Relaxed crystal structures

Na3Sb3O6(AsO4)2 (P21/c), relaxed in r2SCAN:
{"group": "P2_1/c", "cell": {"a": 6.469, "b": 7.282, "c": 12.535, "beta": 107.42}, "sites": [["Na", "2a", 0, 0, 0], ["Na", "4e", 0.4616, 0.2119, 0.0668], ["Sb", "2c", 0, 0, 0.5], ["Sb", "4e", 0.0231, 0.2408, 0.253], ["As", "4e", 0.416, 0.7348, 0.1612], ["O", "4e", 0.0339, 0.7027, 0.9054], ["O", "4e", 0.0666, 0.0059, 0.8021], ["O", "4e", 0.1014, 0.1886, 0.4155], ["O", "4e", 0.2946, 0.7255, 0.7621], ["O", "4e", 0.317, 0.5322, 0.0939], ["O", "4e", 0.3299, 0.189, 0.2557], ["O", "4e", 0.3896, 0.5966, 0.5712]]}

Na3SbO4 (P2/c), relaxed in r2SCAN:
{"group": "P2/c", "cell": {"a": 5.773, "b": 6.567, "c": 5.426, "beta": 109.46}, "sites": [["Sb", "2e", 0, 0.1316, 0.25], ["Na", "2e", 0, 0.6149, 0.25], ["Na", "2f", 0.5, 0.875, 0.25], ["Na", "2f", 0.5, 0.3976, 0.25], ["O", "4g", 0.1964, 0.0968, -0.0008], ["O", "4g", 0.2276, 0.3332, 0.4591]]}

NaLa2SbO6 (P21/c), relaxed in r2SCAN:
{"group": "P2_1/n", "cell": {"a": 5.695, "b": 5.962, "c": 8.166, "beta": 90.64}, "sites": [["La", "4e", 0.4835, 0.0571, 0.2521], ["Na", "2a", 0, 0, 0], ["Sb", "2d", 0.5, 0.5, 0], ["O", "4e", 0.2157, 0.322, 0.0508], ["O", "4e", 0.6117, 0.4529, 0.2292], ["O", "4e", 0.3285, 0.7784, 0.0655]]}

NaSr3SbO6 (R-3c), relaxed in BEEF-vdW:
{"group": "R-3c", "cell": {"a": 9.928, "c": 11.761}, "sites": [["Na", "6a", 0, 0, 0.25], ["Sb", "6b", 0, 0, 0], ["Sr", "18e", 0.3493, 0, 0.25], ["O", "36f", 0.1806, 0.0274, 0.0996]]}

NaSr3SbO6 (C2/c), relaxed in r2SCAN:
{"group": "C2/c", "cell": {"a": 9.949, "b": 9.725, "c": 6.89, "beta": 89.48}, "sites": [["Sb", "4d", 0.25, 0.25, 0.5], ["Sr", "4e", 0, 0.291, 0.25], ["Na", "4e", 0, 0.6301, 0.25], ["Sr", "8f", 0.1725, 0.0722, 0.8942], ["O", "8f", 0.847, 0.4251, 0.0532], ["O", "8f", 0.9281, 0.1525, 0.9485], ["O", "8f", 0.7687, 0.1976, 0.2828]]}

KSr3SbO6 (C2/c), relaxed in r2SCAN:
{"group": "C2/c", "cell": {"a": 10.226, "b": 9.845, "c": 6.903, "beta": 91.77}, "sites": [["Sb", "4d", 0.25, 0.25, 0.5], ["Sr", "4e", 0, 0.2754, 0.25], ["K", "4e", 0, 0.6134, 0.25], ["Sr", "8f", 0.1751, 0.0728, 0.8938], ["O", "8f", 0.8432, 0.4211, 0.0683], ["O", "8f", 0.9226, 0.1497, 0.9506], ["O", "8f", 0.7722, 0.1941, 0.2823]]}

NaSr3SbO6 (C2), relaxed in r2SCAN:
{"group": "C2", "cell": {"a": 7.618, "b": 10.25, "c": 5.938, "beta": 127.23}, "sites": [["Sb", "2a", 0, 0, 0], ["Na", "2a", 0, 0.3476, 0], ["Sr", "2b", 0, 0.5156, 0.5], ["Sr", "2b", 0, 0.1757, 0.5], ["Sr", "2b", 0, 0.825, 0.5], ["O", "4c", 0.8027, -0.0062, 0.1204], ["O", "4c", 0.1816, 0.1518, 0.272], ["O", "4c", 0.2021, 0.8674, 0.3042]]}

NaMg3SbO6 (C2), relaxed in r2SCAN:
{"group": "C2", "cell": {"a": 5.422, "b": 9.123, "c": 5.211, "beta": 111.59}, "sites": [["Sb", "2a", 0, 0, 0], ["Na", "2a", 0, 0.3366, 0], ["Mg", "2b", 0, 0.5078, 0.5], ["Mg", "2b", 0, 0.1722, 0.5], ["Mg", "2b", 0, 0.8264, 0.5], ["O", "4c", 0.7956, -0.0012, 0.2432], ["O", "4c", 0.2325, 0.1544, 0.2723], ["O", "4c", 0.2449, 0.8541, 0.2727]]}
